Relaxed surfaces of Ti3O5 (C2/c)

Miller indices refer to the conventional cell with roughly a = 10.1 Å, b = 5.1 Å, c = 7.2 Å, beta = 112.0°. A slab's termination, or an adsorbate's site, needn't be the most stable one. Unless it was free, the lattice is the bulk crystal's, which may come from another functional.

A (10-1) slab (30 O and 18 Ti atoms, net moment 10.6 μB), relaxed in RPBE:
48
Lattice="5.1047 0 0 0 10.1855 0 0 0 24.9609" pbc="T T F"
O 4.106 0.381 7.517
O 1.74 1.578 8.205
O 0.741 6.547 8.219
Ti 2.694 9.905 8.528
O 4.387 3.004 8.694
O 3.311 8.027 8.653
Ti 0.117 4.724 8.835
Ti 0.013 1.11 8.862
O 1.989 4.404 9.081
Ti 2.439 6.367 9.207
O 0.863 9.43 9.175
Ti 2.648 2.605 9.564
Ti 5.082 7.792 9.557
O 3.451 0.65 10.038
O 4.212 5.777 10.074
O 1.014 1.829 10.783
O 1.544 6.9 10.806
O 3.375 2.926 11.507
O 4.307 8.024 11.488
Ti 2.489 0.97 11.883
Ti 5.097 6.022 11.969
O 0.799 4.305 12.22
O 1.78 9.417 12.204
Ti 0 2.462 12.48
Ti 2.552 7.555 12.48
O 4.306 0.62 12.741
O 3.325 5.693 12.757
Ti 0.008 9.087 12.992
Ti 2.616 3.955 13.078
O 1.73 1.998 13.454
O 0.797 7.085 13.473
O 4.091 3.095 14.178
O 3.561 8.21 14.155
O 1.654 4.274 14.923
O 0.892 9.332 14.887
Ti 2.456 2.319 15.397
Ti 0.023 7.318 15.404
O 4.242 5.68 15.786
Ti 2.665 8.742 15.754
O 3.116 0.52 15.88
Ti 4.988 0.2 16.126
Ti 5.092 3.815 16.099
O 0.718 1.92 16.266
O 1.793 7.082 16.308
Ti 2.41 5.205 16.433
O 4.364 8.562 16.742
O 3.365 3.346 16.755
O 0.998 4.543 17.444

A (10-1) slab with H added as an adsorbate (1 H, 60 O and 36 Ti atoms, net moment 20.3 μB), relaxed in RPBE with the first 50 atoms held:
97
Lattice="-10.2094 0 0 -5.1047 -10.1855 0 0 0 24.9609" pbc="T T F"
O -11.208 -9.804 6.267
O -6.103 -9.804 6.267
O -13.574 -8.607 6.955
O -8.47 -8.607 6.955
O -9.469 -3.638 6.969
O -4.364 -3.638 6.969
Ti -7.515 -0.28 7.278
Ti -2.41 -0.28 7.278
O -10.927 -7.182 7.444
O -5.822 -7.182 7.444
O -6.898 -2.158 7.403
O -1.793 -2.158 7.403
Ti -10.196 -9.076 7.612
Ti -5.092 -9.076 7.612
Ti -10.093 -5.462 7.585
Ti -4.988 -5.462 7.585
O -8.221 -5.781 7.831
O -3.116 -5.781 7.831
O -9.347 -0.756 7.925
O -4.242 -0.756 7.925
Ti -7.77 -3.818 7.957
Ti -2.665 -3.818 7.957
Ti -12.666 -7.58 8.314
Ti -7.561 -7.58 8.314
Ti -10.232 -2.394 8.307
Ti -5.127 -2.394 8.307
O -11.863 -9.535 8.788
O -6.758 -9.535 8.788
O -11.102 -4.408 8.824
O -5.997 -4.408 8.824
O -14.3 -8.356 9.533
O -9.196 -8.356 9.533
O -8.665 -3.286 9.556
O -3.561 -3.286 9.556
O -11.007 -2.161 10.238
O -5.902 -2.161 10.238
O -11.939 -7.26 10.257
O -6.834 -7.26 10.257
Ti -12.825 -9.216 10.633
Ti -7.72 -9.216 10.633
Ti -10.217 -4.163 10.719
Ti -5.113 -4.163 10.719
O -9.41 -5.881 10.97
O -4.306 -5.881 10.97
O -8.43 -0.768 10.954
O -3.325 -0.768 10.954
Ti -10.209 -7.723 11.23
Ti -5.105 -7.723 11.23
Ti -7.657 -2.631 11.23
Ti -2.552 -2.631 11.23
O -11.009 -9.571 11.482
O -5.899 -9.564 11.479
O -11.99 -4.497 11.506
O -6.888 -4.488 11.503
Ti -5.097 -1.089 11.731
Ti -12.702 -6.237 11.831
Ti -7.592 -6.227 11.815
Ti -10.232 -1.101 11.752
O -13.576 -8.197 12.207
O -8.481 -8.176 12.191
O -9.425 -3.095 12.217
O -4.302 -3.111 12.205
O -11.217 -7.104 12.933
O -6.113 -7.08 12.913
O -6.638 -1.985 12.881
O -1.551 -1.965 12.938
O -4.256 -0.869 13.605
O -9.302 -0.83 13.629
O -8.557 -5.894 13.663
O -3.436 -5.946 13.676
Ti -7.771 -7.852 14.122
Ti -5.057 -2.873 14.139
Ti -10.262 -2.848 14.145
Ti -12.779 -7.943 14.156
O -7.004 -9.608 14.443
O -5.955 -4.53 14.516
Ti -7.499 -1.426 14.475
O -11.052 -4.498 14.554
O -12.091 -9.69 14.651
Ti -2.551 -1.36 14.651
Ti -5.219 -9.982 14.84
Ti -5.121 -6.386 14.842
Ti -10.188 -6.398 14.852
O -9.488 -8.294 15.001
O -4.334 -8.291 15.006
O -3.288 -3.167 15.012
O -8.452 -3.084 14.981
Ti -10.156 -10.123 15.097
Ti -7.789 -4.951 15.154
Ti -2.692 -5.008 15.165
O -11.934 -6.856 15.497
O -6.831 -6.851 15.489
O -5.905 -1.721 15.532
O -10.955 -1.576 15.496
H -3.613 -0.588 16.08
O -4.1 -5.668 16.181
O -9.173 -5.641 16.183
